Relaxed crystal structures

Ti2CrB2 (P4/mbm), relaxed in r2SCAN:
{"group": "P4/mbm", "cell": {"a": 5.84, "c": 3.152}, "sites": [["Ti", "4g", 0.181, 0.681, 0], ["Cr", "2b", 0, 0, 0.5], ["B", "4h", 0.3909, 0.8909, 0.5]]}
